Relaxed crystal structures

DyMo6Se8 (R-3), relaxed in r2SCAN:
{"group": "R-3", "cell": {"a": 9.503, "c": 11.818}, "sites": [["Dy", "3a", 0, 0, 0], ["Mo", "18f", 0.0175, 0.1695, 0.4063], ["Se", "6c", 0, 0, 0.2369], ["Se", "18f", 0.0057, 0.6267, 0.7485]]}

Sc6HfSe8 (Fm-3m), relaxed in r2SCAN:
{"group": "Fm-3m", "cell": {"a": 10.851}, "sites": [["Hf", "4a", 0, 0, 0], ["Sc", "24d", 0, 0.25, 0.25], ["Se", "8c", 0.25, 0.25, 0.25], ["Se", "24e", 0.2522, 0, 0]]}

Sc6HfSe8 (P4332), relaxed in r2SCAN:
{"group": "P4_332", "cell": {"a": 10.837}, "sites": [["Hf", "4a", 0.125, 0.125, 0.125], ["Sc", "12d", 0.125, 0.6291, 0.6209], ["Sc", "12d", 0.125, 0.3704, 0.8796], ["Se", "8c", 0.3743, 0.3743, 0.3743], ["Se", "24e", 0.1206, 0.3753, 0.1261]]}

KTa6Se8 (P-3), relaxed in r2SCAN:
{"group": "P-3", "cell": {"a": 10.146, "c": 3.471}, "sites": [["K", "1a", 0, 0, 0], ["Ta", "6g", 0.4868, 0.1016, 0.2489], ["Se", "2d", "1/3", "2/3", 0.2502], ["Se", "6g", 0.3407, 0.2786, 0.2526]]}

Y6ThSe8 (Fm-3m), relaxed in r2SCAN:
{"group": "Fm-3m", "cell": {"a": 11.505}, "sites": [["Th", "4a", 0, 0, 0], ["Y", "24d", 0, 0.25, 0.25], ["Se", "8c", 0.25, 0.25, 0.25], ["Se", "24e", 0.2596, 0, 0]]}

Y6ThSe8 (Cmmm), relaxed in r2SCAN:
{"group": "Cmmm", "cell": {"a": 8.14, "b": 11.54, "c": 8.136}, "sites": [["Th", "2c", 0.5, 0, 0.5], ["Y", "2b", 0.5, 0, 0], ["Y", "2d", 0, 0, 0.5], ["Y", "8m", 0.25, 0.25, 0.2527], ["Se", "8o", 0.2404, 0, 0.2386], ["Se", "4i", 0, 0.249, 0], ["Se", "4j", 0, 0.2456, 0.5]]}

Nd6ThSe8 (Fm-3m), relaxed in r2SCAN:
{"group": "Fm-3m", "cell": {"a": 11.9}, "sites": [["Th", "4a", 0, 0, 0], ["Nd", "24d", 0, 0.25, 0.25], ["Se", "8c", 0.25, 0.25, 0.25], ["Se", "24e", 0.2521, 0, 0]]}

InV6Se8 (P-3), relaxed in r2SCAN:
{"group": "P-3", "cell": {"a": 9.778, "c": 3.667}, "sites": [["In", "1a", 0, 0, 0], ["V", "6g", 0.4868, 0.1266, 0.2469], ["Se", "2d", "1/3", "2/3", 0.2536], ["Se", "6g", 0.3483, 0.3017, 0.2515]]}

HfZr6Se8 (Fm-3m), relaxed in r2SCAN:
{"group": "Fm-3m", "cell": {"a": 10.859}, "sites": [["Hf", "4a", 0, 0, 0], ["Zr", "24d", 0, 0.25, 0.25], ["Se", "8c", 0.25, 0.25, 0.25], ["Se", "24e", 0.2553, 0, 0]]}

ZrSe (P-6m2), no spin, relaxed in r2SCAN:
{"group": "P-6m2", "cell": {"a": 3.579, "c": 3.628}, "sites": [["Zr", "1a", 0, 0, 0], ["Se", "1d", "1/3", "2/3", 0.5]]}

Tb6ThSe8 (Fm-3m), relaxed in r2SCAN:
{"group": "Fm-3m", "cell": {"a": 11.518}, "sites": [["Th", "4a", 0, 0, 0], ["Tb", "24d", 0, 0.25, 0.25], ["Se", "8c", 0.25, 0.25, 0.25], ["Se", "24e", 0.2593, 0, 0]]}

Tb6ThSe8 (Cmmm), relaxed in r2SCAN:
{"group": "Cmmm", "cell": {"a": 8.148, "b": 11.551, "c": 8.144}, "sites": [["Th", "2c", 0.5, 0, 0.5], ["Tb", "2b", 0.5, 0, 0], ["Tb", "2d", 0, 0, 0.5], ["Tb", "8m", 0.25, 0.25, 0.2521], ["Se", "8o", 0.2407, 0, 0.239], ["Se", "4i", 0, 0.248, 0], ["Se", "4j", 0, 0.2462, 0.5]]}

Tb6ThSe8 (Cmcm), relaxed in r2SCAN:
{"group": "Cmcm", "cell": {"a": 4.052, "b": 13.467, "c": 27.551}, "sites": [["Th", "4c", 0, 0.4243, 0.25], ["Tb", "8f", 0, 0.6353, 0.0313], ["Tb", "8f", 0, 0.9123, 0.092], ["Tb", "8f", 0, 0.1833, 0.1572], ["Se", "4a", 0, 0, 0], ["Se", "8f", 0, 0.2725, 0.0633], ["Se", "8f", 0, 0.5418, 0.1305], ["Se", "8f", 0, 0.8213, 0.1874], ["Se", "4c", 0, 0.0848, 0.25]]}

Tb6ThSe8 (C2/m), relaxed in r2SCAN:
{"group": "C2/m", "cell": {"a": 13.563, "b": 4.03, "c": 27.552, "beta": 92.36}, "sites": [["Th", "4i", 0.4295, 0, 0.2664], ["Tb", "4i", 0.6443, 0, 0.0297], ["Tb", "4i", 0.6272, 0, 0.4644], ["Tb", "4i", 0.9184, 0, 0.0938], ["Tb", "4i", 0.9056, 0, 0.4058], ["Tb", "4i", 0.1916, 0, 0.1594], ["Tb", "4i", 0.1747, 0, 0.3436], ["Se", "2a", 0, 0, 0], ["Se", "2c", 0, 0, 0.5], ["Se", "4i", 0.2771, 0, 0.066], ["Se", "4i", 0.271, 0, 0.4396], ["Se", "4i", 0.5558, 0, 0.1257], ["Se", "4i", 0.5318, 0, 0.3674], ["Se", "4i", 0.8358, 0, 0.19], ["Se", "4i", 0.8029, 0, 0.3128], ["Se", "4i", 0.0846, 0, 0.2475]]}

Tb6ThSe8 (C2/m), relaxed in r2SCAN:
{"group": "C2/m", "cell": {"a": 14.169, "b": 8.153, "c": 14.145, "beta": 109.34}, "sites": [["Tb", "2a", 0, 0, 0], ["Tb", "2b", 0, 0.5, 0], ["Tb", "2c", 0, 0, 0.5], ["Tb", "2d", 0, 0.5, 0.5], ["Tb", "4e", 0.25, 0.25, 0], ["Tb", "4i", 0.2491, 0, 0.749], ["Tb", "8j", 0.001, 0.2496, 0.7508], ["Th", "4f", 0.25, 0.25, 0.5], ["Se", "4i", 0.1222, 0, 0.3677], ["Se", "4i", 0.1259, 0, 0.8763], ["Se", "4i", 0.3733, 0, 0.1242], ["Se", "4i", 0.3803, 0, 0.6308], ["Se", "8j", 0.1247, 0.2536, 0.6288], ["Se", "8j", 0.1257, 0.2488, 0.1251]]}
